Relaxed crystal structures

CaCoRuAs2 (I-4m2), relaxed in r2SCAN:
{"group": "I-4m2", "cell": {"a": 3.951, "c": 11.322}, "sites": [["Ca", "2a", 0, 0, 0], ["Co", "2c", 0, 0.5, 0.25], ["Ru", "2d", 0, 0.5, 0.75], ["As", "4e", 0, 0, 0.3646]]}

BaMoCoAs2 (I-4m2), relaxed in r2SCAN:
{"group": "I-4m2", "cell": {"a": 3.942, "c": 13.776}, "sites": [["Ba", "2a", 0, 0, 0], ["Co", "2c", 0, 0.5, 0.25], ["Mo", "2d", 0, 0.5, 0.75], ["As", "4e", 0, 0, 0.3575]]}

BaNbCoAs2 (I-4m2), relaxed in r2SCAN:
{"group": "I-4m2", "cell": {"a": 3.98, "c": 13.937}, "sites": [["Ba", "2a", 0, 0, 0], ["Co", "2c", 0, 0.5, 0.25], ["Nb", "2d", 0, 0.5, 0.75], ["As", "4e", 0, 0, 0.3616]]}

La2CoNiGa (Imm2), relaxed in r2SCAN:
{"group": "Imm2", "cell": {"a": 4.381, "b": 8.662, "c": 5.483}, "sites": [["Ga", "2a", 0, 0, 0], ["La", "4d", 0, 0.2099, 0.5056], ["Co", "2b", 0, 0.5, 0.2092], ["Ni", "2b", 0, 0.5, 0.7712]]}

BaCoRuAs2 (I-4m2), relaxed in r2SCAN:
{"group": "I-4m2", "cell": {"a": 3.985, "c": 12.91}, "sites": [["Ba", "2a", 0, 0, 0], ["Co", "2c", 0, 0.5, 0.25], ["Ru", "2d", 0, 0.5, 0.75], ["As", "4e", 0, 0, 0.3495]]}

CeCoIrSi2 (I-4m2), relaxed in r2SCAN:
{"group": "I-4m2", "cell": {"a": 4.074, "c": 9.822}, "sites": [["Ce", "2a", 0, 0, 0], ["Co", "2c", 0, 0.5, 0.25], ["Ir", "2d", 0, 0.5, 0.75], ["Si", "4e", 0, 0, 0.3711]]}

PaCoRuSi2 (I-4m2), relaxed in r2SCAN:
{"group": "I-4m2", "cell": {"a": 3.997, "c": 9.675}, "sites": [["Pa", "2a", 0, 0, 0], ["Co", "2c", 0, 0.5, 0.25], ["Ru", "2d", 0, 0.5, 0.75], ["Si", "4e", 0, 0, 0.3744]]}

BaCoIrGe2 (I-4m2), relaxed in PBEsol:
{"group": "I-4m2", "cell": {"a": 4.067, "c": 11.946}, "sites": [["Ba", "2a", 0, 0, 0], ["Co", "2c", 0, 0.5, 0.25], ["Ir", "2d", 0, 0.5, 0.75], ["Ge", "4e", 0, 0, 0.3548]]}

BaCoPtGe2 (I-4m2), relaxed in PBEsol:
{"group": "I-4m2", "cell": {"a": 4.153, "c": 11.698}, "sites": [["Ba", "2a", 0, 0, 0], ["Co", "2c", 0, 0.5, 0.25], ["Pt", "2d", 0, 0.5, 0.75], ["Ge", "4e", 0, 0, 0.3566]]}

BaCoRuSb2 (I-4m2), relaxed in PBEsol:
{"group": "I-4m2", "cell": {"a": 4.208, "c": 13.134}, "sites": [["Ba", "2a", 0, 0, 0], ["Co", "2c", 0, 0.5, 0.25], ["Ru", "2d", 0, 0.5, 0.75], ["Sb", "4e", 0, 0, 0.3566]]}

Y2CoRuGa (Imm2), relaxed in r2SCAN:
{"group": "Imm2", "cell": {"a": 4.234, "b": 8.665, "c": 5.305}, "sites": [["Ga", "2a", 0, 0, 0], ["Y", "4d", 0, 0.1973, 0.5004], ["Co", "2b", 0, 0.5, 0.2468], ["Ru", "2b", 0, 0.5, 0.7866]]}

Y2CoRuGa (Imm2), relaxed in PBEsol:
{"group": "Imm2", "cell": {"a": 4.058, "b": 8.354, "c": 5.466}, "sites": [["Ga", "2a", 0, 0, 0], ["Y", "4d", 0, 0.2089, 0.5012], ["Co", "2b", 0, 0.5, 0.2394], ["Ru", "2b", 0, 0.5, 0.8086]]}
